Relaxed surfaces of Sc2Mo2C3 (C2/m)

Miller indices refer to the conventional cell with roughly a = 10.9 Å, b = 3.2 Å, c = 5.5 Å, beta = 108.5°. A slab's termination, or an adsorbate's site, needn't be the most stable one. Unless it was free, the lattice is the bulk crystal's, which may come from another functional.

A (31-1) slab (15 C, 10 Mo and 10 Sc atoms), relaxed in r2SCAN:
35
Lattice="6.3373 0 0 2.4435 6.1534 0 0 0 24.7912" pbc="T T F"
C 2.49 6.142 7.64
Mo 1.11 1.721 7.729
C 2.714 3.014 7.725
C 6.042 3.105 7.686
Sc 4.476 1.424 7.774
Sc 4.328 4.667 7.793
Mo 7.671 4.484 8.041
Mo 5.873 3.117 9.817
C 4.372 4.583 10.048
Sc 0.284 0.062 10.084
C 4.71 1.476 10.065
Sc 2.831 2.893 10.087
C 7.509 4.537 10.071
Mo 6.016 5.964 10.288
Mo 4.254 4.615 12.114
Sc 4.992 1.504 12.409
C 3.108 2.945 12.396
Sc 7.562 4.386 12.382
C 5.887 5.985 12.391
C 2.772 6.059 12.4
Mo 1.962 1.276 12.677
Mo 2.643 6.079 14.503
C 1.844 1.308 14.743
C 5.044 1.353 14.721
Sc 3.386 2.997 14.704
C 7.843 4.414 14.726
Sc 5.932 5.828 14.707
Mo 6.68 2.773 14.975
Mo 4.882 1.406 16.75
Sc 1.888 1.223 16.998
Sc 8.077 4.466 17.017
C 6.511 2.785 17.105
C 3.502 2.876 17.066
Mo 5.107 4.169 17.062
C 6.17 5.902 17.151

A (001) slab (9 C, 6 Mo and 6 Sc atoms), relaxed in r2SCAN:
21
Lattice="3.1988 0 0 1.5994 5.4775 0 0 0 28.7617" pbc="T T F"
Mo 3.199 2.778 7.54
C 1.599 3.998 7.769
Sc 1.599 0.147 8.417
C 3.199 1.738 9.153
Sc 1.599 3.24 10.05
C 3.199 4.848 10.525
Mo 3.199 0.641 10.935
Mo 3.199 4.475 12.646
C 3.199 0.272 13.035
Sc 1.599 1.875 13.58
C 3.199 3.406 14.381
Sc 1.599 4.936 15.181
C 1.599 1.062 15.727
Mo 3.199 2.337 16.116
Mo 1.599 0.693 17.827
C 3.199 1.964 18.237
Sc 1.599 3.572 18.712
C 3.199 5.074 19.609
Sc 3.199 1.187 20.345
C 1.599 2.814 20.993
Mo 3.199 4.034 21.222

A (20-1) slab (12 C, 8 Mo and 8 Sc atoms), relaxed in r2SCAN:
28
Lattice="3.1988 0 0 1.5994 6.4247 0 0 0 31.6303" pbc="T T F"
Sc 3.199 6.238 7.717
C 3.199 4.048 8.152
Mo 3.199 2.116 9.037
C 3.199 0.021 9.174
Mo 1.599 4.384 9.31
C 1.599 2.46 10.27
Sc 1.599 0.278 10.9
Sc 3.199 2.966 11.907
C 3.199 0.768 12.5
Mo 1.599 5.254 13.444
C 1.599 3.22 13.603
Mo 1.599 1.186 13.763
C 3.199 5.672 14.706
Sc 3.199 3.471 15.316
Sc 1.599 6.184 16.314
C 1.599 3.982 16.925
Mo 1.599 2.044 17.868
C 1.599 0.009 18.027
Mo 3.199 4.401 18.186
C 3.199 2.461 19.13
Sc 3.199 0.264 19.723
Sc 1.599 2.952 20.73
C 1.599 0.769 21.36
Mo 3.199 5.271 22.321
C 3.199 3.209 22.457
Mo 3.199 1.113 22.594
C 1.599 5.606 23.478
Sc 1.599 3.417 23.914

A (101) slab (15 C, 10 Mo and 10 Sc atoms), relaxed in r2SCAN:
35
Lattice="3.1988 0 0 0 13.684 0 0 0 23.5495" pbc="T T F"
C 1.599 1.952 7.5
C 1.599 8.75 7.453
Sc 0 10.594 7.514
Mo 0 3.181 7.656
Mo 0 7.553 7.728
C 1.599 12.227 7.676
Sc 0 0.197 7.845
Sc 1.599 5.38 9.502
C 0 3.645 9.599
C 0 7.151 9.607
Mo 1.599 11.933 9.661
Mo 1.599 2.273 9.761
C 0 10.59 9.765
Sc 1.599 8.886 9.909
Sc 0 0.295 11.664
C 1.599 5.48 11.743
Mo 0 6.821 11.667
C 1.599 2.034 11.775
C 1.599 12.272 11.807
Sc 0 3.773 11.885
Mo 0 10.931 11.883
Sc 1.599 8.866 13.64
Mo 1.599 1.795 13.788
C 0 7.162 13.785
Mo 1.599 5.819 13.888
C 0 10.601 13.942
C 0 0.423 13.951
Sc 1.599 12.372 14.047
Sc 0 3.871 15.705
Mo 0 10.199 15.822
Mo 0 0.887 15.894
C 1.599 5.525 15.873
C 1.599 2.116 16.049
Sc 0 7.158 16.036
C 1.599 9.002 16.096
